Relaxed structures from a DFT study of a C vacancy near the interface of SiO2 on the polar faces of 4H-SiC

They can include metastable forms and reference structures, such as a clean host or a free molecule. Learned potentials proposed many of the starting structures, and made any amorphous part.

A periodic cell (C90H8O63Si120, charge +3, net moment 1 μB), relaxed in r2SCAN:
281
Lattice="11.0972 0 0 -0.4268 11.089 0 -0.8096 0.6209 25.9901" pbc="T T T"
C 4.046 4.648 0.489
C 4.92 1.649 0.638
C 3.166 7.642 0.605
C 10.845 0.126 0.742
C 7.954 1.054 0.711
C 1.877 2.399 0.744
C 0.95 5.301 0.689
C 6.16 6.874 0.682
C 8.278 9.04 0.687
C 2.311 10.579 0.74
C 10.002 3.058 0.761
C 7.019 3.9 0.758
C 9.19 6.063 0.772
C 0.185 8.306 0.783
C 5.296 9.831 0.768
Si 3.615 2.916 1.224
Si 2.752 5.883 1.159
Si 6.579 2.187 1.334
Si 5.726 5.147 1.28
Si 7.842 7.354 1.346
Si 4.872 8.105 1.318
Si 1.897 8.844 1.328
Si 7.022 10.338 1.253
Si 4.023 11.06 1.349
Si 1.45 0.677 1.363
Si 0.585 3.583 1.373
Si 8.724 4.319 1.374
Si -0.227 6.627 1.434
Si 9.977 9.523 1.365
Si 9.623 1.375 1.48
C 2.743 5.86 3.111
C 1.465 0.685 3.246
C 6.592 2.164 3.221
C 3.615 2.914 3.152
C 0.612 3.626 3.248
C 8.731 4.372 3.245
C 5.723 5.126 3.182
C 7.877 7.331 3.221
C 4.876 8.086 3.203
C 1.903 8.823 3.219
C 10 9.537 3.247
C 7.033 10.326 3.177
C 4.032 11.051 3.23
C 9.598 1.403 3.317
C -0.225 6.587 3.274
Si 6.167 0.445 3.849
Si 3.18 1.196 3.843
Si 5.305 3.403 3.829
Si 2.336 4.142 3.808
Si 7.432 5.608 3.844
Si 4.445 6.358 3.813
Si 1.498 7.095 3.843
Si 6.586 8.59 3.826
Si 0.206 1.91 3.908
Si 8.294 2.647 3.876
Si 10.439 4.858 3.88
Si 9.577 7.827 3.883
Si 3.604 9.325 3.854
Si 0.618 10.046 3.869
Si 8.722 10.768 3.887
C 6.171 0.435 5.745
C 5.313 3.399 5.734
C 2.341 4.145 5.723
C 7.441 5.613 5.737
C 4.452 6.362 5.72
C 1.492 7.092 5.74
C 6.589 8.582 5.728
C 3.184 1.191 5.751
C 0.201 1.915 5.786
C 8.298 2.65 5.759
C 10.442 4.869 5.76
C 9.584 7.825 5.764
C 3.607 9.321 5.753
C 0.622 10.047 5.768
C 8.724 10.772 5.772
Si 1.482 0.686 6.392
Si 9.58 1.414 6.375
Si 6.589 2.158 6.363
Si 3.612 2.913 6.37
Si 0.639 3.647 6.37
Si 8.728 4.379 6.363
Si 5.73 5.129 6.351
Si 2.762 5.862 6.371
Si -0.217 6.596 6.364
Si 7.864 7.344 6.356
Si 4.884 8.085 6.361
Si 1.907 8.817 6.38
Si 10.011 9.549 6.391
Si 7.015 10.296 6.386
Si 4.038 11.045 6.373
C 8.735 4.379 8.246
C 5.729 5.135 8.243
C -0.21 6.604 8.246
C 7.863 7.353 8.238
C 1.483 0.69 8.292
C 9.581 1.412 8.253
C 6.589 2.151 8.254
C 3.616 2.91 8.277
C 0.647 3.649 8.253
C 2.761 5.864 8.277
C 4.888 8.087 8.27
C 1.91 8.818 8.281
C 10.013 9.555 8.281
C 7.015 10.301 8.29
C 4.039 11.045 8.284
Si 10.042 3.128 8.844
Si 6.999 3.884 8.831
Si 9.164 6.135 8.824
Si 7.882 0.941 8.906
Si 4.89 1.683 8.906
Si 1.913 2.424 8.912
Si 4.037 4.633 8.908
Si 1.055 5.367 8.903
Si 6.166 6.854 8.887
Si 3.19 7.584 8.91
Si 0.2 8.321 8.898
Si 8.3 9.065 8.899
Si 5.31 9.807 8.907
Si 2.337 10.543 8.897
Si -0.663 11.286 8.899
C 10.056 3.116 10.711
C 6.993 3.878 10.689
C 9.163 6.144 10.679
C 7.888 0.946 10.83
C 1.916 2.429 10.826
C 4.043 4.634 10.826
C 1.055 5.364 10.819
C 6.164 6.858 10.798
C 3.195 7.586 10.831
C 0.202 8.319 10.801
C 8.298 9.066 10.803
C 2.338 10.544 10.819
C -0.663 11.293 10.797
C 4.897 1.698 10.859
C 5.31 9.813 10.857
Si 8.742 4.378 11.107
Si 1.47 0.698 11.391
Si 6.63 2.198 11.436
Si 0.608 3.642 11.449
Si 5.776 5.115 11.392
Si -0.256 6.579 11.394
Si 7.884 7.321 11.395
Si 1.906 8.81 11.418
Si 10.017 9.564 11.396
Si 7.035 10.305 11.434
Si 4.032 11.064 11.388
Si 9.601 1.448 11.454
Si 3.603 2.932 11.485
Si 2.763 5.857 11.453
Si 4.893 8.078 11.464
C 8.747 4.357 12.834
C 1.499 0.667 13.244
C 5.828 5.093 13.28
C -0.296 6.545 13.301
C 7.897 7.29 13.297
C 1.865 8.795 13.316
C 10.015 9.572 13.271
C 7.013 10.288 13.334
C 6.645 2.216 13.384
C 0.574 3.638 13.4
C 2.785 5.861 13.373
C 4.924 8.063 13.441
C 9.609 1.466 13.451
C 3.607 2.931 13.459
Si 7.651 5.454 13.821
Si 3.144 1.188 13.934
Si 8.401 2.91 13.911
Si 10.204 4.804 13.863
Si 1.387 7.03 13.924
Si 9.592 7.83 13.865
Si 0.602 10.057 13.908
Si 6.319 0.51 13.985
Si 0.26 1.896 14.014
Si 5.364 3.434 13.988
Si 4.555 6.26 13.958
Si 6.677 8.531 14.004
Si 8.756 10.798 13.96
Si 2.238 4.195 14.057
Si 3.46 8.88 14.177
C 8.736 4.427 15.169
H 1.257 7.125 15.373
O 5.934 0.402 15.534
O 3.045 0.878 15.536
O 9.544 7.961 15.492
O 0.655 10.213 15.546
O 0.57 1.704 15.632
O 5.522 3.622 15.614
O 4.765 6.141 15.584
O 6.99 8.572 15.624
O 8.723 10.524 15.579
O 1.985 4.454 15.664
O 3.273 8.792 15.757
Si 1.566 0.535 16.227
Si 8.495 9.013 16.165
H 8.727 4.457 16.255
Si 5.169 4.893 16.567
Si 6.189 0.683 17.135
Si 2.361 5.044 17.137
O 7.503 1.617 17.244
O 2.358 6.661 17.177
Si 3.015 8.13 17.264
O 3.857 4.513 17.424
O 4.902 1.458 17.735
O 6.249 5.275 17.689
O 8.755 8.953 17.726
O 5.976 10.309 17.797
O 1.279 11.496 17.825
O 4.487 8.066 17.89
O 10.003 1.463 17.969
O 2.023 9.053 18.123
O 1.46 4.448 18.33
Si 8.573 2.084 18.378
H -0.335 1.764 18.479
O 8.678 3.712 18.467
O 8.939 6.435 18.649
Si 5.555 8.997 18.668
Si 8.398 7.94 18.939
O 6.784 8.026 19.041
Si 1.464 10.32 18.973
Si 4.575 2.181 19.163
O 3.008 2.541 19.308
Si 5.889 5.014 19.297
O 5.496 3.455 19.426
Si 8.706 5.024 19.435
O 0.024 10.088 19.645
Si 1.881 3.623 19.678
O 8.035 1.445 19.772
H 4.84 5.899 19.791
O 4.865 9.516 20.014
O 7.257 5.193 20.14
O 0.525 2.881 20.198
O 2.506 10.639 20.182
O 4.997 1.107 20.279
O 9.081 8.523 20.266
O 9.841 4.806 20.555
Si 4.059 10.728 20.691
Si 10.061 9.687 20.805
O 2.4 4.61 20.875
Si 8.594 1.144 21.259
Si -0.532 3.546 21.273
O 9.166 10.952 21.268
O 9.481 2.441 21.691
O 1.035 6.684 21.735
O -0.226 9.045 22.054
O 7.308 0.923 22.226
Si 1.617 5.229 22.163
O 4.487 10.646 22.247
O 0.376 4.191 22.473
Si 0.197 7.651 22.728
Si 5.589 11.508 23.08
O 9.957 6.814 23.175
O 2.493 5.489 23.503
O 5.196 1.556 23.847
O 1.146 7.927 24.02
O 8.813 4.477 24.085
O 4.125 3.714 24.219
O 9.751 2.045 24.296
O 5.061 6.007 24.293
O 3.941 8.212 24.254
O 6.695 8.237 24.274
O 2.383 10.14 24.32
O 8.7 10.386 24.316
O 6.138 10.641 24.319
O -0.011 11.247 24.314
O 2.594 1.618 24.36
Si 9.574 5.889 24.426
Si 3.665 5.185 24.582
Si 4.056 2.219 24.741
Si 2.44 8.583 24.735
Si 5.317 7.527 24.795
Si 7.314 9.675 24.818
Si 1.488 11.34 24.881
Si 9.623 11.638 24.861
Si 8.783 3.129 25.021
O 7.43 2.148 25.313
O -0.119 5.728 25.28
O 8.563 6.786 25.352
H 0.985 3.033 25.638
H 6.24 4.505 25.653
H -0.645 8.878 25.678
H 4.452 10.462 25.666

A periodic cell (C90H8O63Si120, charge +4), relaxed in r2SCAN:
281
Lattice="11.0972 0 0 -0.4268 11.089 0 -0.8096 0.6209 25.9901" pbc="T T T"
C 4.044 4.649 0.484
C 4.918 1.65 0.633
C 3.165 7.644 0.599
C 10.844 0.128 0.737
C 7.957 1.058 0.697
C 1.875 2.402 0.738
C 0.947 5.3 0.676
C 6.159 6.875 0.677
C 8.277 9.043 0.682
C 2.31 10.582 0.733
C 9.999 3.059 0.755
C 7.016 3.901 0.752
C 9.193 6.065 0.76
C 0.186 8.309 0.776
C 5.294 9.833 0.761
Si 3.612 2.921 1.22
Si 2.75 5.889 1.155
Si 7.016 10.343 1.248
Si 6.57 2.192 1.331
Si 5.72 5.151 1.276
Si 7.835 7.363 1.343
Si 4.867 8.109 1.313
Si 1.897 8.85 1.324
Si 4.018 11.065 1.345
Si 1.447 0.681 1.359
Si 0.58 3.586 1.37
Si 8.72 4.322 1.37
Si -0.231 6.636 1.433
Si 9.972 9.528 1.362
Si 9.623 1.38 1.479
C 3.615 2.914 3.148
C 2.741 5.86 3.107
C 1.465 0.686 3.242
C 6.593 2.163 3.216
C 0.612 3.626 3.244
C 8.731 4.373 3.24
C 5.722 5.126 3.177
C 7.878 7.331 3.216
C 4.875 8.087 3.199
C 1.903 8.824 3.215
C 10.001 9.538 3.243
C 7.034 10.327 3.171
C 4.032 11.051 3.227
C 9.599 1.404 3.313
C -0.224 6.588 3.268
Si 3.178 1.198 3.845
Si 5.301 3.406 3.83
Si 2.334 4.145 3.809
Si 7.429 5.611 3.845
Si 4.443 6.361 3.814
Si 1.498 7.1 3.845
Si 6.582 8.594 3.827
Si 6.163 0.447 3.852
Si 0.205 1.913 3.91
Si 8.293 2.65 3.878
Si 10.437 4.861 3.88
Si 9.575 7.832 3.885
Si 3.602 9.328 3.857
Si 0.617 10.05 3.872
Si 8.72 10.771 3.889
C 6.171 0.434 5.744
C 3.185 1.19 5.749
C 5.314 3.399 5.73
C 2.342 4.145 5.72
C 7.442 5.614 5.735
C 4.452 6.362 5.718
C 1.493 7.093 5.738
C 6.59 8.583 5.725
C 0.202 1.915 5.784
C 8.299 2.651 5.757
C 10.443 4.869 5.757
C 9.584 7.825 5.762
C 3.608 9.321 5.751
C 0.623 10.048 5.766
C 8.724 10.771 5.77
Si 1.485 0.685 6.397
Si 9.583 1.413 6.38
Si 6.591 2.156 6.37
Si 3.614 2.91 6.375
Si 0.641 3.645 6.374
Si 8.731 4.378 6.368
Si 5.732 5.127 6.356
Si 2.764 5.86 6.376
Si -0.214 6.595 6.37
Si 7.866 7.342 6.361
Si 4.886 8.083 6.368
Si 1.909 8.816 6.386
Si 10.014 9.549 6.396
Si 7.018 10.294 6.392
Si 4.04 11.043 6.381
C 8.735 4.38 8.244
C 5.729 5.136 8.242
C -0.21 6.604 8.246
C 7.863 7.353 8.238
C 1.484 0.69 8.291
C 9.581 1.412 8.252
C 6.589 2.151 8.255
C 3.617 2.91 8.276
C 0.647 3.65 8.253
C 2.762 5.864 8.276
C 4.888 8.088 8.27
C 1.912 8.819 8.282
C 10.014 9.555 8.281
C 7.015 10.3 8.29
C 4.039 11.045 8.284
Si 10.044 3.127 8.85
Si 7 3.883 8.836
Si 9.166 6.135 8.829
Si 7.883 0.94 8.914
Si 4.891 1.681 8.917
Si 1.914 2.423 8.918
Si 4.038 4.631 8.914
Si 1.057 5.366 8.909
Si 6.168 6.853 8.893
Si 3.192 7.584 8.917
Si 0.203 8.321 8.905
Si 8.301 9.064 8.905
Si 5.31 9.808 8.919
Si 2.34 10.543 8.907
Si -0.661 11.285 8.905
C 10.058 3.115 10.713
C 6.994 3.878 10.69
C 9.165 6.143 10.68
C 7.889 0.945 10.831
C 1.917 2.429 10.826
C 4.044 4.635 10.826
C 1.056 5.363 10.82
C 6.165 6.858 10.8
C 3.197 7.586 10.833
C 0.204 8.319 10.802
C 8.299 9.066 10.803
C 2.34 10.544 10.822
C -0.663 11.292 10.797
C 4.898 1.698 10.86
C 5.309 9.815 10.861
Si 8.742 4.378 11.112
Si 1.471 0.697 11.394
Si 6.629 2.198 11.442
Si 5.777 5.115 11.397
Si -0.255 6.579 11.4
Si 7.885 7.321 11.401
Si 1.908 8.811 11.424
Si 10.017 9.564 11.402
Si 7.035 10.305 11.439
Si 4.031 11.068 11.421
Si 9.601 1.448 11.462
Si 3.605 2.933 11.49
Si 0.609 3.642 11.455
Si 2.764 5.858 11.459
Si 4.895 8.079 11.472
C 8.749 4.355 12.837
C 1.497 0.666 13.244
C 5.83 5.09 13.282
C -0.295 6.544 13.303
C 7.899 7.288 13.299
C 1.866 8.794 13.319
C 10.017 9.57 13.272
C 7.017 10.286 13.336
C 6.647 2.215 13.386
C 0.575 3.638 13.4
C 2.786 5.86 13.375
C 4.926 8.061 13.445
C 9.61 1.465 13.453
C 3.608 2.931 13.459
Si 7.653 5.452 13.827
Si 3.14 1.19 13.93
Si 8.403 2.91 13.917
Si 10.205 4.804 13.868
Si 1.387 7.028 13.93
Si 9.593 7.829 13.87
Si 0.604 10.057 13.912
Si 6.332 0.51 13.991
Si 0.262 1.896 14.017
Si 5.364 3.432 13.993
Si 4.558 6.257 13.964
Si 6.678 8.53 14.011
Si 8.76 10.797 13.965
Si 2.239 4.195 14.062
Si 3.458 8.865 14.186
C 8.739 4.427 15.172
H 1.256 7.122 15.378
O 5.928 0.398 15.531
O 3.051 0.869 15.528
O 9.546 7.961 15.495
O 0.655 10.212 15.547
O 0.579 1.705 15.632
O 5.524 3.62 15.616
O 4.766 6.137 15.586
O 6.993 8.572 15.627
O 8.725 10.523 15.581
O 1.982 4.453 15.665
O 3.272 8.783 15.763
Si 1.571 0.533 16.228
Si 8.498 9.013 16.172
H 8.73 4.457 16.258
Si 5.168 4.89 16.573
Si 6.185 0.678 17.137
Si 2.359 5.039 17.142
O 7.5 1.613 17.238
O 2.353 6.656 17.181
Si 3.012 8.123 17.274
O 3.854 4.507 17.425
O 4.899 1.454 17.736
O 6.249 5.273 17.693
O 8.758 8.954 17.731
O 5.973 10.303 17.795
O 1.285 11.497 17.824
O 4.484 8.059 17.897
O 9.999 1.457 17.958
O 2.019 9.051 18.125
O 1.457 4.439 18.332
Si 8.573 2.083 18.37
H -0.334 1.758 18.462
O 8.68 3.71 18.46
O 8.94 6.433 18.646
Si 5.555 8.992 18.67
Si 8.399 7.937 18.941
O 6.786 8.024 19.043
Si 1.464 10.32 18.973
Si 4.577 2.177 19.165
O 3.008 2.535 19.313
Si 5.891 5.01 19.302
O 5.496 3.452 19.427
Si 8.706 5.021 19.429
O 0.021 10.095 19.642
Si 1.88 3.615 19.679
O 8.035 1.447 19.767
H 4.842 5.896 19.798
O 4.869 9.513 20.017
O 7.261 5.188 20.141
O 0.525 2.874 20.205
O 2.505 10.635 20.184
O 4.999 1.103 20.281
O 9.083 8.519 20.269
O 9.844 4.804 20.55
Si 4.057 10.724 20.686
Si 10.058 9.691 20.799
O 2.397 4.605 20.876
Si 8.592 1.146 21.252
Si -0.535 3.544 21.268
O 9.162 10.953 21.27
O 9.476 2.442 21.696
O 1.038 6.688 21.732
O -0.223 9.055 22.052
O 7.308 0.924 22.226
Si 1.611 5.228 22.156
O 4.481 10.643 22.247
O 0.367 4.196 22.475
Si 0.198 7.659 22.715
Si 5.587 11.506 23.069
O 9.956 6.822 23.167
O 2.485 5.489 23.503
O 5.199 1.55 23.852
O 1.142 7.931 24.017
O 8.806 4.482 24.083
O 4.132 3.717 24.219
O 9.745 2.044 24.294
O 5.061 6.007 24.292
O 3.941 8.215 24.25
O 6.702 8.232 24.274
O 2.388 10.145 24.318
O 8.703 10.382 24.314
O 6.136 10.639 24.314
O -0.011 11.248 24.31
O 2.59 1.626 24.358
Si 9.572 5.894 24.407
Si 3.663 5.186 24.569
Si 4.056 2.22 24.729
Si 2.438 8.585 24.722
Si 5.317 7.528 24.784
Si 7.313 9.676 24.806
Si 9.623 11.636 24.849
Si 1.489 11.344 24.869
Si 8.781 3.132 25.011
O 7.426 2.147 25.312
O -0.125 5.739 25.277
O 8.568 6.789 25.35
H 0.984 3.037 25.632
H 6.236 4.504 25.647
H -0.644 8.879 25.671
H 4.452 10.464 25.659

A periodic cell (C90H8O63Si120, charge +1, net moment 1 μB), relaxed in r2SCAN:
281
Lattice="11.0972 0 0 -0.4268 11.089 0 -0.8096 0.6209 25.9901" pbc="T T T"
C 4.057 4.639 0.5
C 4.925 1.64 0.64
C 3.167 7.628 0.615
C 7.957 1.046 0.722
C 1.881 2.385 0.749
C 0.969 5.306 0.716
C 6.155 6.867 0.691
C 8.273 9.029 0.693
C 2.312 10.563 0.747
C 10.846 0.113 0.754
C 10.01 3.056 0.775
C 7.029 3.893 0.767
C 9.181 6.071 0.802
C 0.179 8.291 0.793
C 5.299 9.819 0.773
Si 3.62 2.903 1.224
Si 2.75 5.857 1.158
Si 6.591 2.178 1.333
Si 5.735 5.134 1.283
Si 7.85 7.323 1.34
Si 4.873 8.088 1.32
Si 1.891 8.82 1.329
Si 7.029 10.324 1.255
Si 4.028 11.046 1.349
Si 1.454 0.663 1.366
Si 0.601 3.583 1.369
Si 8.734 4.321 1.376
Si -0.229 6.588 1.424
Si 9.979 9.501 1.365
Si 9.629 1.368 1.48
C 2.744 5.845 3.117
C 6.589 2.153 3.224
C 3.612 2.901 3.155
C 5.723 5.113 3.186
C 7.87 7.319 3.227
C 4.872 8.072 3.207
C 1.898 8.806 3.222
C 7.029 10.312 3.181
C 4.028 11.037 3.231
C 1.462 0.669 3.25
C 9.596 1.389 3.318
C 0.612 3.611 3.252
C 8.729 4.359 3.253
C -0.228 6.573 3.282
C 9.994 9.521 3.25
Si 6.165 0.43 3.843
Si 3.177 1.18 3.841
Si 5.303 3.388 3.828
Si 2.332 4.128 3.808
Si 7.431 5.595 3.844
Si 4.441 6.34 3.81
Si 1.49 7.072 3.84
Si 6.585 8.571 3.822
Si 3.6 9.307 3.849
Si 0.203 1.897 3.907
Si 8.294 2.634 3.875
Si 10.438 4.845 3.881
Si 9.575 7.805 3.879
Si 0.612 10.027 3.867
Si 8.721 10.752 3.883
C 6.164 0.417 5.741
C 3.175 1.173 5.748
C 5.304 3.381 5.735
C 2.331 4.127 5.725
C 7.432 5.595 5.743
C 4.444 6.339 5.72
C 1.484 7.072 5.744
C 6.582 8.563 5.728
C 3.598 9.301 5.749
C 0.193 1.898 5.787
C 8.292 2.632 5.76
C 10.434 4.85 5.767
C 9.575 7.806 5.768
C 0.614 10.028 5.769
C 8.72 10.755 5.77
Si 1.473 0.669 6.39
Si 9.572 1.395 6.376
Si 6.581 2.139 6.357
Si 3.6 2.896 6.366
Si 0.63 3.629 6.373
Si 8.719 4.361 6.365
Si 5.719 5.109 6.354
Si 2.753 5.842 6.374
Si -0.226 6.578 6.367
Si 7.854 7.326 6.357
Si 4.874 8.061 6.353
Si 1.899 8.796 6.377
Si 10.003 9.531 6.391
Si 7.011 10.278 6.375
Si 4.029 11.026 6.366
C 6.578 2.131 8.245
C 5.711 5.109 8.249
C 7.848 7.33 8.243
C 1.469 0.67 8.289
C 9.568 1.39 8.258
C 3.595 2.89 8.269
C 0.632 3.627 8.261
C 8.72 4.358 8.252
C 2.747 5.839 8.285
C -0.224 6.582 8.253
C 4.872 8.055 8.253
C 1.897 8.793 8.277
C 10.003 9.534 8.286
C 7.011 10.28 8.272
C 4.027 11.022 8.272
Si 10.027 3.106 8.85
Si 6.982 3.86 8.835
Si 9.15 6.114 8.83
Si 7.864 0.917 8.902
Si 4.875 1.671 8.888
Si 1.899 2.4 8.919
Si 4.018 4.602 8.921
Si 1.04 5.345 8.911
Si 6.148 6.829 8.889
Si 3.176 7.562 8.913
Si 0.189 8.3 8.904
Si 8.286 9.044 8.899
Si 5.308 9.771 8.876
Si 2.318 10.519 8.891
Si -0.673 11.265 8.907
C 10.034 3.093 10.719
C 6.969 3.851 10.694
C 9.144 6.119 10.688
C 7.861 0.919 10.828
C 4.876 1.688 10.812
C 1.894 2.401 10.841
C 4.014 4.591 10.85
C 1.034 5.339 10.829
C 6.139 6.829 10.802
C 3.177 7.56 10.835
C 0.188 8.297 10.809
C 8.281 9.043 10.805
C 5.317 9.76 10.78
C 2.323 10.52 10.8
C -0.673 11.271 10.811
Si 8.715 4.353 11.111
Si 4.058 11.027 11.273
Si 1.472 0.67 11.419
Si 6.588 2.165 11.437
Si 5.747 5.086 11.401
Si -0.274 6.559 11.406
Si 7.859 7.296 11.397
Si 1.895 8.796 11.434
Si 9.998 9.539 11.401
Si 7.002 10.275 11.428
Si 9.574 1.421 11.451
Si 3.579 2.871 11.521
Si 0.587 3.618 11.46
Si 2.744 5.831 11.467
Si 4.874 8.064 11.47
C 8.704 4.325 12.84
C 1.467 0.644 13.28
C 5.777 5.075 13.29
C -0.314 6.526 13.316
C 7.863 7.262 13.302
C 1.863 8.799 13.328
C 9.973 9.547 13.278
C 6.952 10.266 13.333
C 9.557 1.441 13.444
C 6.559 2.158 13.386
C 0.54 3.614 13.417
C 2.758 5.834 13.384
C 4.869 8.091 13.448
C 3.561 2.838 13.551
Si 7.604 5.426 13.82
Si 8.33 2.868 13.903
Si 10.165 4.78 13.869
Si 1.39 7.048 13.926
Si 9.559 7.803 13.867
Si 0.569 10.027 13.903
Si 8.692 10.774 13.945
Si 6.181 0.431 14.015
Si 0.201 1.867 13.999
Si 5.316 3.407 14.004
Si 4.517 6.293 13.955
Si 6.63 8.512 13.993
Si 2.213 4.17 14.081
O 3.859 10.897 14.053
Si 3.023 1.113 14.238
Si 3.482 9.145 14.178
C 8.689 4.393 15.169
H 1.247 7.123 15.376
O 9.509 7.944 15.496
O 0.68 10.212 15.545
O 6.129 0.452 15.614
O 5.517 3.624 15.627
O 4.755 6.155 15.582
O 6.957 8.565 15.621
O 8.698 10.517 15.572
O 0.464 1.682 15.657
O 1.96 4.451 15.695
O 3.267 8.854 15.758
Si 1.632 0.574 16.138
Si 8.461 9.006 16.153
H 8.669 4.429 16.256
Si 5.169 4.911 16.557
H 10.446 1.769 17.129
Si 2.368 5.073 17.148
Si 6.23 0.74 17.196
O 2.392 6.689 17.178
Si 3.037 8.173 17.234
O 7.456 1.766 17.369
O 3.862 4.528 17.427
O 1.825 0.43 17.74
O 4.859 1.465 17.704
O 6.259 5.3 17.675
O 8.736 8.971 17.713
O 4.515 8.124 17.868
O 6.021 10.378 17.892
O 10.037 1.516 17.967
O 2.046 9.062 18.141
Si 8.635 2.153 18.412
O 1.479 4.493 18.361
O 8.75 3.778 18.507
O 8.964 6.492 18.714
Si 5.564 9.032 18.692
Si 1.503 10.37 18.933
Si 8.405 7.997 18.959
Si 4.571 2.201 19.141
O 6.79 8.057 19.076
O 3.013 2.57 19.332
Si 5.901 5.027 19.278
O 5.512 3.466 19.393
Si 8.732 5.076 19.487
O 0.062 10.154 19.621
Si 1.885 3.656 19.707
O 8.186 1.459 19.8
H 4.846 5.904 19.774
O 4.85 9.511 20.042
O 7.255 5.211 20.142
O 5.049 1.122 20.233
O 2.531 10.705 20.156
O 0.539 2.945 20.261
O 9.088 8.633 20.259
O 9.841 4.865 20.633
Si 4.078 10.764 20.683
Si -0.976 9.749 20.805
O 2.434 4.64 20.898
Si 8.672 1.183 21.311
Si -0.51 3.601 21.329
O 9.268 11.012 21.344
O 1.055 6.705 21.74
O 9.501 2.505 21.763
O -0.177 9.051 22.029
O 7.346 0.942 22.224
Si 1.652 5.262 22.188
O 4.504 10.708 22.239
O 0.411 4.236 22.523
Si 0.204 7.659 22.737
Si 5.621 11.543 23.087
O 9.968 6.829 23.19
O 2.533 5.545 23.513
O 5.227 1.594 23.848
O 1.143 7.933 24.032
O 8.842 4.476 24.09
O 4.084 3.709 24.212
O 9.775 2.042 24.317
O 5.084 5.992 24.309
O 3.938 8.186 24.259
O 6.678 8.251 24.269
O 2.394 10.124 24.328
O 8.703 10.385 24.323
O 6.153 10.656 24.313
O -0.004 11.235 24.323
O 2.616 1.588 24.357
Si 9.595 5.898 24.457
Si 3.677 5.188 24.606
Si 4.063 2.217 24.749
Si 5.323 7.517 24.812
Si 2.444 8.568 24.755
Si 7.316 9.673 24.83
Si 1.496 11.322 24.893
Si 9.632 11.631 24.879
Si 8.802 3.135 25.035
O 7.451 2.147 25.314
O -0.091 5.68 25.274
O 8.551 6.778 25.344
H 0.99 3.018 25.644
H 6.251 4.503 25.662
H -0.651 8.863 25.687
H 4.454 10.45 25.671
